Relaxed structures from a DFT study of self-trapped holes (a peroxide at charge +2) in amorphous In-Ga oxide (In:Ga = 2:1)

They can include metastable forms and reference structures, such as a clean host or a free molecule. Learned potentials proposed many of the starting structures, and made any amorphous part.

A periodic cell (Ga24In48O108, charge +2), relaxed in r2SCAN:
180
Lattice="13.1454 0 0 0 13.1454 0 0 0 13.1454" pbc="T T T"
Ga 3.789 8.048 0.038
Ga 10.765 2.628 0.081
Ga 4.737 2.718 0.104
In 7.5 0.934 0.164
O 11.864 5.898 0.3
O 9.766 8.223 0.495
O 11.231 10.811 0.541
O 3.375 11.655 0.562
In 12.185 12.706 0.612
O 4.666 6.585 0.671
O 2.27 8.698 0.817
O 5.894 12.728 0.826
O 8.982 2.398 0.859
O 7.27 9.819 0.864
O 0.685 0.925 0.994
O 3.744 1.127 1.001
O 7.124 5.61 1.028
O 1.472 5.68 0.951
In 9.186 10.743 0.965
O 3.51 3.713 1.123
O 8.85 12.815 1.06
O 6.273 2.399 1.201
In 7.851 7.65 1.193
In 5.34 10.757 1.337
In 13.036 4.434 1.436
Ga 12.514 9.76 1.616
O 0.95 10.959 1.74
In 10.857 6.834 1.826
In 2.282 12.937 1.91
O 11.389 2.849 1.959
In 7.824 3.871 2.002
O 12.78 7.904 2.038
O 4.386 9.259 2.423
In 5.267 0.938 2.518
In 9.657 1.038 2.454
O 9.364 5.363 2.586
In 5.338 6.071 2.636
O 11.523 13.114 2.592
Ga 2.874 3.681 2.794
In 2.348 9.561 2.795
In 12.935 1.625 2.905
O 1.07 3.36 3.007
O 9.324 11.006 3.007
O 6.96 7.558 3.067
O 12.159 5.475 3.152
O 9.862 7.978 3.258
O 11.877 10.125 3.353
O 6.38 4.455 3.45
O 6.058 11.029 3.498
O 3.824 12.742 3.479
O 8.914 2.729 3.551
O 3.617 5.156 3.6
O 1.311 0.427 3.741
O 3.968 2.388 3.736
Ga 0.249 6.86 3.657
O 6.853 0.594 3.822
In 10.594 4.027 3.791
O 1.845 7.874 3.86
Ga 10.907 11.659 3.918
In 7.882 11.873 4.14
In 5.702 8.938 4.153
In 8.649 6.598 4.284
O 9.572 0.168 4.487
Ga 10.825 8.94 4.526
O 1.531 10.605 4.524
O 11.989 2.54 4.616
O 4.824 7.103 4.697
Ga 4.655 11.607 4.672
O 1.222 5.682 4.842
In 5.113 3.779 4.946
Ga 0.798 12.211 4.928
Ga 2.949 6.516 4.973
O 12.375 7.781 5.04
In 7.992 1.743 5.163
In 3.142 1.167 5.269
In 0.406 3.869 5.311
O 4.241 9.956 5.297
O 12.152 12.422 5.279
O 9.847 5.139 5.44
O 10.22 10.506 5.364
In 0.977 8.975 5.725
O 7.272 9.649 5.709
O 7.374 6.204 5.817
In 11.114 1.029 5.945
O 9.823 7.852 5.909
O 7.219 11.091 6.023
O 6.821 3.22 6.111
O 4.421 12.684 6.182
O 1.873 2.738 6.252
O 4.117 5.233 6.256
Ga 5.653 6.398 6.43
In 11.332 6.444 6.442
O 1.747 13.011 6.353
O 2.485 7.709 6.453
O 4.465 2.34 6.569
O 9.552 2.381 6.597
O 12.326 4.679 6.796
O 7.304 0.62 6.914
In 8.184 4.565 6.953
O 12.644 9.848 7.038
O 5.714 8.049 7.243
In 8.487 8.752 7.19
In 3.885 9.095 7.217
In 10.971 11.104 7.193
O 12.349 1.798 7.455
O 2.129 10.403 7.482
Ga 3.101 12.025 7.457
O 10.198 12.995 7.516
In 3.248 3.91 7.634
Ga 6.014 2.108 7.717
In 6.263 12.115 7.703
In 1.093 1.335 7.885
Ga 8.899 1.187 7.981
O 6.363 5.417 8.031
In 11.309 3.465 8.202
O 4.57 11.028 8.243
O 9.461 10.181 8.348
O 9.551 4.687 8.539
O 11.212 6.971 8.5
Ga 0.63 10.019 8.501
O 7.618 2.502 8.652
O 2.556 0.041 8.827
O 8.217 7.507 8.824
O 5.433 0.676 8.979
O 2.137 2.712 9.047
O 4.825 3.27 9.026
O 2.229 5.345 8.967
In 6.087 7.619 9.242
Ga 9.586 6.385 9.265
O 0.703 8.359 9.269
O 3.861 8.481 9.279
O 10.093 1.927 9.369
O 7.618 12.179 9.41
O 12.965 11.254 9.539
Ga 5.839 4.663 9.653
O 12.526 4.021 9.826
In 2.38 7.199 9.849
Ga 1.205 4.144 9.934
Ga 12.277 7.593 9.885
Ga 8.995 11.018 9.93
O 6.329 9.563 9.959
In 3.764 1.653 10.076
O 0.128 1.069 10.344
In 4.371 10.345 10.311
Ga 6.462 0.132 10.482
In 11.252 0.633 10.472
In 8.575 2.99 10.508
O 5.216 6.243 10.479
In 1.357 12.438 10.456
O 10.482 11.889 10.624
O 7.286 4.539 10.784
O 11.128 8.756 10.766
O 2.416 10.657 10.897
O 10.002 6.402 11.039
O 0.024 6.462 11.06
O 7.805 1.111 11.299
O 5.292 12.046 11.319
In 11.924 10.523 11.431
In 11.64 4.989 11.538
O 8.845 9.953 11.515
O 2.609 0.625 11.618
O 1.933 3.702 11.574
O 5.086 1.471 11.808
O 10.101 3.592 11.794
Ga 9.603 8.099 11.756
O 2.67 7.08 11.921
In 6.836 9.479 11.926
O 4.828 4.192 12.11
In 0.929 1.937 12.201
O 7.573 7.527 12.173
O 0.221 11.914 12.215
In 6.305 5.714 12.276
O 4.799 9.453 12.537
O 11.176 0.932 12.573
Ga 4.279 13.062 12.672
O 12.595 3.335 12.812
In 3.034 5.116 12.777
O 13.087 9.244 12.819
In 1.757 10.462 12.872
In 0.562 7.267 13.09

A periodic cell (Ga24In48O108, charge +2), relaxed in HSE06:
180
Lattice="13.1454 0 0 0 13.1454 0 0 0 13.1454" pbc="T T T"
Ga 3.788 8.039 0.026
Ga 10.757 2.633 0.095
Ga 4.722 2.722 0.118
In 7.486 0.93 0.193
O 11.849 5.886 0.299
O 9.747 8.175 0.487
O 11.202 10.815 0.557
O 3.358 11.663 0.567
In 12.176 12.705 0.617
O 4.66 6.593 0.696
O 2.273 8.7 0.794
O 7.29 9.835 0.848
O 5.883 12.716 0.836
O 8.964 2.406 0.869
O 1.448 5.696 0.924
O 0.676 0.915 0.989
O 3.743 1.107 1.023
O 7.129 5.6 1.012
In 9.175 10.77 1.033
O 3.424 3.662 1.099
O 8.809 12.826 1.131
O 6.255 2.383 1.209
In 7.833 7.637 1.174
In 5.334 10.748 1.32
In 13.036 4.442 1.432
Ga 12.502 9.761 1.615
O 0.946 10.937 1.744
In 10.844 6.822 1.817
In 2.28 12.94 1.911
O 11.373 2.838 1.969
In 7.814 3.875 2.004
O 12.753 7.904 2.037
O 4.363 9.313 2.449
In 5.262 0.926 2.523
In 9.669 1.06 2.463
O 9.355 5.362 2.591
In 5.331 6.079 2.646
O 11.514 13.118 2.591
Ga 2.869 3.676 2.797
In 2.327 9.55 2.777
In 12.933 1.629 2.896
O 1.059 3.361 2.995
O 6.95 7.576 3.049
O 12.15 5.473 3.135
O 9.304 10.997 3.064
O 9.875 7.971 3.257
O 11.86 10.137 3.349
O 6.333 4.426 3.407
O 6.059 11.024 3.517
O 3.818 12.759 3.507
O 8.911 2.731 3.557
O 3.6 5.162 3.577
O 1.287 0.409 3.71
O 3.965 2.394 3.748
Ga 0.23 6.86 3.651
O 6.836 0.599 3.844
In 10.591 4.029 3.782
O 1.822 7.873 3.839
Ga 10.896 11.664 3.94
In 5.689 8.94 4.153
In 7.859 11.896 4.152
In 8.656 6.611 4.272
O 9.574 0.172 4.489
Ga 10.837 8.937 4.514
O 1.523 10.598 4.521
O 11.999 2.55 4.612
O 4.808 7.104 4.665
Ga 4.647 11.6 4.675
O 1.211 5.68 4.825
In 5.132 3.765 4.945
Ga 2.936 6.523 4.94
Ga 0.805 12.213 4.917
O 12.374 7.78 5.046
In 8.002 1.734 5.166
In 3.18 1.164 5.277
In 0.412 3.872 5.314
O 4.262 9.957 5.321
O 12.158 12.432 5.286
O 9.858 5.148 5.418
O 10.253 10.483 5.397
O 7.333 6.122 5.72
In 0.97 8.977 5.713
O 7.239 9.662 5.808
In 11.133 1.05 5.945
O 9.82 7.831 5.892
O 7.241 11.087 6.041
O 6.838 3.2 6.107
O 1.89 2.75 6.244
O 4.133 5.208 6.237
O 4.432 12.677 6.191
O 1.772 13.025 6.326
Ga 5.654 6.374 6.406
In 11.331 6.433 6.435
O 2.474 7.72 6.42
O 4.481 2.337 6.573
O 9.561 2.378 6.587
O 12.325 4.677 6.786
O 7.317 0.621 6.928
In 8.2 4.571 6.905
O 12.681 9.874 7.043
O 5.645 7.993 7.239
In 8.599 8.829 7.183
In 3.869 9.088 7.219
In 11.03 11.144 7.184
O 12.373 1.812 7.458
O 2.148 10.414 7.497
Ga 3.114 12.029 7.469
O 10.224 13.013 7.503
In 3.273 3.909 7.636
Ga 6.035 2.102 7.722
In 6.27 12.119 7.699
In 1.125 1.354 7.837
Ga 8.922 1.201 7.974
O 6.418 5.394 7.993
In 11.326 3.473 8.211
O 4.585 11.041 8.253
O 9.542 10.223 8.357
O 9.58 4.721 8.464
O 11.223 7.003 8.478
Ga 0.656 10.013 8.514
O 7.635 2.478 8.673
O 2.526 0.045 8.819
O 8.231 7.535 8.757
O 5.437 0.68 8.991
O 2.151 2.709 9.038
O 4.84 3.278 9.023
O 2.238 5.34 8.968
Ga 9.593 6.405 9.222
In 6.111 7.636 9.211
O 0.716 8.349 9.274
O 3.839 8.497 9.28
O 10.106 1.928 9.382
O 7.61 12.146 9.419
Ga 5.895 4.662 9.612
O 12.99 11.237 9.561
O 12.532 4.044 9.825
In 2.393 7.192 9.843
Ga 1.213 4.137 9.928
Ga 12.281 7.596 9.882
Ga 9.018 11.024 9.934
O 6.296 9.547 9.981
In 3.773 1.655 10.078
In 4.363 10.353 10.308
O 0.106 1.069 10.417
O 5.282 6.237 10.436
Ga 6.462 0.105 10.482
In 11.241 0.65 10.522
In 8.567 2.944 10.537
In 1.347 12.455 10.471
O 10.491 11.899 10.647
O 7.285 4.489 10.798
O 11.151 8.756 10.782
O 2.428 10.69 10.921
O 9.998 6.412 10.997
O 13.142 6.472 11.077
O 7.779 1.086 11.331
O 5.271 12.057 11.322
In 11.93 10.526 11.432
In 11.63 4.989 11.54
O 8.836 9.907 11.462
O 2.605 0.638 11.611
O 1.919 3.709 11.574
Ga 9.614 8.096 11.75
O 5.054 1.49 11.823
O 10.107 3.579 11.79
O 2.692 7.064 11.903
In 6.842 9.458 11.925
In 0.939 1.95 12.22
O 4.819 4.218 12.158
O 7.549 7.514 12.179
O 0.207 11.904 12.231
In 6.31 5.698 12.262
O 11.128 0.922 12.613
O 4.82 9.45 12.571
Ga 4.265 13.069 12.676
O 12.588 3.328 12.832
In 3.019 5.115 12.788
O 13.078 9.251 12.835
In 1.749 10.466 12.879
In 0.538 7.274 13.084

A periodic cell (Ga24In48O108, charge +1, net moment 1 μB), relaxed in r2SCAN:
180
Lattice="13.1454 0 0 0 13.1454 0 0 0 13.1454" pbc="T T T"
Ga 4.778 2.749 0.041
In 7.567 0.909 0.094
Ga 10.77 2.611 0.165
O 11.847 5.954 0.331
O 4.716 6.618 0.517
O 9.659 8.209 0.534
O 3.355 11.727 0.485
O 11.253 10.756 0.608
In 12.082 12.709 0.62
O 8.959 12.688 0.741
O 5.902 12.809 0.746
O 2.313 8.688 0.819
O 3.753 1.267 0.948
O 7.116 5.438 0.922
O 1.493 5.678 0.945
O 7.181 9.818 0.927
O 0.642 0.905 1.017
O 9.061 2.219 0.975
O 6.345 2.413 1.032
In 9.171 10.626 0.951
In 7.727 7.549 1.14
O 3.842 3.956 1.26
In 13.031 4.468 1.45
In 5.425 11.008 1.616
Ga 12.551 9.77 1.667
O 0.979 10.932 1.764
In 10.828 6.854 1.876
In 2.311 12.989 1.866
O 11.488 3.011 1.957
In 7.914 3.761 2.009
O 12.776 7.923 2.063
In 5.321 5.719 2.355
O 4.427 9.399 2.413
In 5.323 1.073 2.471
O 11.441 0.036 2.599
In 9.248 0.626 2.578
O 9.329 5.391 2.605
Ga 2.927 3.688 2.811
In 2.385 9.585 2.799
In 12.91 1.643 2.902
O 6.785 7.32 2.945
O 9.336 11.293 2.95
O 1.131 3.357 2.963
O 4.046 12.51 3.116
O 12.167 5.524 3.198
O 6.308 4.163 3.318
O 9.845 8.029 3.316
O 7.107 0.682 3.45
O 11.871 10.126 3.411
O 9.005 2.656 3.597
O 3.683 5.157 3.673
Ga 0.262 6.894 3.692
O 6.239 11.064 3.713
O 1.406 0.455 3.753
O 3.957 2.337 3.758
In 10.585 4.022 3.787
O 1.854 7.923 3.9
Ga 10.982 11.712 3.904
In 5.675 8.834 4.074
In 8.592 6.676 4.326
O 1.56 10.653 4.54
O 12.024 2.556 4.628
Ga 10.846 8.927 4.608
In 8.148 11.205 4.637
Ga 4.668 11.613 4.627
O 9.535 0.074 4.694
O 1.256 5.7 4.845
O 4.755 7.189 4.923
Ga 0.82 12.251 4.945
In 5.137 3.816 4.99
O 7.605 9.011 5.009
In 7.962 1.627 5.13
Ga 2.972 6.526 5.061
O 12.393 7.807 5.086
O 4.259 9.958 5.25
O 12.169 12.46 5.248
In 3.033 1.272 5.347
In 0.381 3.914 5.326
O 9.852 5.186 5.438
O 10.179 10.547 5.372
O 7.228 5.879 5.597
In 1.011 9.026 5.746
In 11.088 1.046 5.949
O 9.828 7.906 6.02
O 4.258 12.734 6.033
O 6.804 3.104 6.099
O 1.817 2.792 6.307
O 4.113 5.239 6.328
Ga 5.696 6.435 6.45
O 1.646 13.061 6.425
In 11.306 6.475 6.482
O 2.466 7.735 6.534
O 7.389 10.767 6.543
O 4.422 2.36 6.587
O 9.521 2.397 6.613
O 12.329 4.728 6.823
O 7.293 0.574 6.923
In 8.212 4.465 6.887
O 12.633 9.892 7.036
In 8.301 8.893 7.147
In 3.97 9.111 7.147
O 5.925 8.14 7.236
In 10.941 11.097 7.278
O 12.313 1.855 7.433
Ga 3.072 12.055 7.429
O 2.129 10.409 7.48
O 10.242 13.019 7.619
Ga 5.996 2.081 7.698
In 3.205 3.924 7.66
In 6.359 12.046 7.817
Ga 8.885 1.204 7.997
In 1.007 1.337 7.999
O 6.431 5.429 7.973
In 11.296 3.508 8.211
O 4.556 11.073 8.184
O 9.507 10.137 8.445
O 9.529 4.71 8.529
Ga 0.631 10.025 8.508
O 7.6 2.506 8.645
O 11.229 6.951 8.551
O 2.56 0.051 8.841
O 8.224 7.567 8.793
O 5.423 0.668 8.949
O 4.814 3.277 9.005
O 2.183 5.359 8.989
O 2.098 2.742 9.082
Ga 9.559 6.425 9.243
O 3.92 8.498 9.198
In 6.141 7.693 9.28
O 0.695 8.372 9.303
O 10.086 1.972 9.387
O 12.935 11.247 9.544
O 7.668 12.234 9.498
Ga 5.844 4.683 9.557
In 2.426 7.234 9.778
O 12.485 4.007 9.868
Ga 12.273 7.59 9.928
Ga 1.162 4.184 9.986
O 6.375 9.653 9.952
Ga 8.992 11.002 9.993
In 3.724 1.665 10.051
O 0.105 1.037 10.228
In 4.354 10.368 10.271
In 11.223 0.601 10.41
O 5.187 6.254 10.38
Ga 6.427 0.208 10.492
In 8.587 3.051 10.498
In 1.347 12.425 10.468
O 7.267 4.575 10.717
O 10.477 11.872 10.711
O 11.116 8.734 10.837
O 2.378 10.636 10.856
O 9.918 6.403 11.043
O 13.119 6.426 11.089
O 7.794 1.199 11.25
O 5.274 12.065 11.278
In 11.947 10.505 11.459
O 2.547 0.661 11.614
O 1.893 3.679 11.612
In 11.568 4.993 11.582
O 8.811 9.944 11.589
O 5.071 1.467 11.723
Ga 9.544 8.097 11.77
O 10.014 3.621 11.928
O 2.62 7.061 11.863
O 4.755 4.178 12.003
In 6.757 9.559 11.977
O 7.478 7.555 12.147
In 0.808 1.911 12.175
In 6.259 5.702 12.189
O 0.204 11.929 12.245
O 4.698 9.413 12.301
O 11.332 1.012 12.5
Ga 4.272 13.085 12.631
O 12.58 3.386 12.791
In 3.012 5.103 12.752
O 13.133 9.245 12.81
In 1.782 10.467 12.874
In 0.554 7.263 13.081
Ga 3.77 8.054 13.063

A periodic cell (Ga24In48O108, charge +1, net moment 1 μB), relaxed in HSE06:
180
Lattice="13.1454 0 0 0 13.1454 0 0 0 13.1454" pbc="T T T"
In 7.537 0.937 0.128
Ga 4.732 2.733 0.054
Ga 10.744 2.624 0.176
O 11.826 5.936 0.319
O 9.681 8.191 0.52
O 3.348 11.696 0.484
O 4.677 6.596 0.648
O 11.237 10.778 0.616
In 12.086 12.72 0.622
O 2.326 8.701 0.81
O 8.91 12.728 0.82
O 5.914 12.778 0.753
O 1.441 5.697 0.936
O 7.211 9.839 0.892
O 0.639 0.899 1.018
O 3.758 1.164 0.971
O 9.013 2.277 0.98
O 7.127 5.491 0.951
In 9.163 10.675 0.99
O 6.29 2.412 1.072
O 3.561 3.753 1.146
In 7.764 7.553 1.128
In 13.015 4.462 1.444
In 5.45 10.983 1.619
Ga 12.544 9.776 1.658
O 0.983 10.92 1.767
In 10.828 6.844 1.864
In 2.305 12.957 1.865
O 11.475 3.004 1.957
In 7.853 3.803 2.023
O 12.753 7.929 2.05
In 5.307 1.013 2.473
O 4.441 9.421 2.459
O 11.425 0.046 2.596
In 9.242 0.692 2.595
O 9.332 5.388 2.61
In 5.325 5.947 2.579
Ga 2.886 3.627 2.799
In 2.391 9.58 2.778
In 12.902 1.634 2.902
O 1.081 3.347 3.005
O 6.895 7.438 2.969
O 9.336 11.252 2.986
O 4.037 12.469 3.123
O 12.158 5.524 3.176
O 6.27 4.265 3.331
O 9.883 8.016 3.315
O 11.88 10.144 3.408
O 7.089 0.709 3.468
O 8.972 2.679 3.601
O 3.626 5.089 3.633
O 1.393 0.434 3.741
Ga 0.252 6.893 3.666
O 6.254 11.072 3.746
O 3.946 2.299 3.758
In 10.577 4.015 3.769
O 1.848 7.913 3.849
Ga 10.977 11.721 3.893
In 5.698 8.869 4.126
In 8.644 6.665 4.316
O 1.572 10.646 4.539
O 12.011 2.554 4.624
Ga 10.87 8.937 4.588
Ga 4.655 11.597 4.635
O 9.522 0.085 4.68
O 4.794 7.074 4.671
In 8.158 11.246 4.67
O 1.235 5.708 4.831
Ga 0.82 12.244 4.946
In 5.114 3.763 4.961
Ga 2.961 6.516 4.983
In 7.952 1.63 5.142
O 12.413 7.813 5.077
O 7.611 9.046 5.082
O 12.165 12.468 5.244
In 0.387 3.911 5.301
O 4.298 9.946 5.296
In 3.026 1.265 5.359
O 9.875 5.182 5.421
O 10.192 10.543 5.387
O 7.269 5.921 5.597
In 1.016 9.016 5.715
In 11.09 1.062 5.944
O 9.873 7.901 5.996
O 4.228 12.727 6.026
O 6.801 3.112 6.09
O 1.825 2.805 6.298
O 4.127 5.233 6.278
Ga 5.691 6.382 6.403
O 2.501 7.744 6.442
O 1.638 13.07 6.423
In 11.33 6.463 6.462
O 4.426 2.361 6.586
O 9.514 2.394 6.599
O 7.435 10.758 6.578
O 12.335 4.716 6.801
O 7.28 0.573 6.934
In 8.213 4.479 6.861
O 12.674 9.922 7.019
O 5.763 8.051 7.189
In 8.46 8.949 7.152
In 3.924 9.122 7.188
In 10.998 11.139 7.249
O 12.313 1.855 7.446
Ga 3.081 12.065 7.447
O 2.145 10.419 7.491
O 10.235 13.027 7.574
Ga 6.006 2.076 7.705
In 3.231 3.933 7.652
In 6.385 12.024 7.835
Ga 8.896 1.215 7.985
In 1.014 1.354 7.984
O 6.445 5.394 7.953
In 11.305 3.518 8.207
O 4.567 11.09 8.205
O 9.55 4.738 8.468
O 11.235 6.981 8.519
Ga 0.648 10.021 8.507
O 9.609 10.171 8.457
O 7.609 2.49 8.654
O 8.219 7.577 8.711
O 2.537 0.062 8.841
O 5.428 0.673 8.967
O 4.819 3.287 9.008
O 2.199 5.365 8.978
O 2.114 2.743 9.062
Ga 9.565 6.444 9.198
In 6.13 7.686 9.213
O 3.877 8.502 9.225
O 0.703 8.358 9.284
O 10.088 1.966 9.392
O 7.668 12.203 9.52
Ga 5.881 4.679 9.558
O 12.968 11.236 9.557
O 12.493 4.042 9.846
In 2.414 7.222 9.814
Ga 12.272 7.595 9.914
O 6.344 9.613 9.946
In 3.732 1.659 10.05
Ga 1.173 4.179 9.96
Ga 9.036 11.015 9.995
O 0.094 1.051 10.283
In 4.353 10.351 10.297
O 5.261 6.257 10.378
Ga 6.426 0.182 10.5
In 11.22 0.642 10.473
In 8.575 3.011 10.518
In 1.343 12.441 10.483
O 10.503 11.896 10.72
O 7.263 4.526 10.754
O 11.147 8.748 10.841
O 2.39 10.665 10.875
O 9.937 6.426 10.992
O 13.108 6.448 11.094
O 7.765 1.181 11.284
O 5.257 12.067 11.279
O 8.812 9.916 11.54
In 11.961 10.518 11.453
O 2.543 0.676 11.607
O 1.881 3.704 11.59
In 11.576 4.988 11.573
O 5.037 1.473 11.746
Ga 9.578 8.101 11.766
O 10.034 3.608 11.899
O 2.644 7.042 11.88
In 6.776 9.508 11.954
O 4.758 4.21 12.068
In 0.852 1.937 12.192
In 6.263 5.684 12.225
O 7.486 7.533 12.162
O 4.728 9.37 12.317
O 0.199 11.925 12.255
O 11.247 0.998 12.55
Ga 4.27 13.062 12.646
O 12.579 3.366 12.796
In 2.985 5.099 12.78
O 13.13 9.253 12.823
In 1.781 10.461 12.873
In 0.525 7.269 13.082
Ga 3.785 8.027 13.094
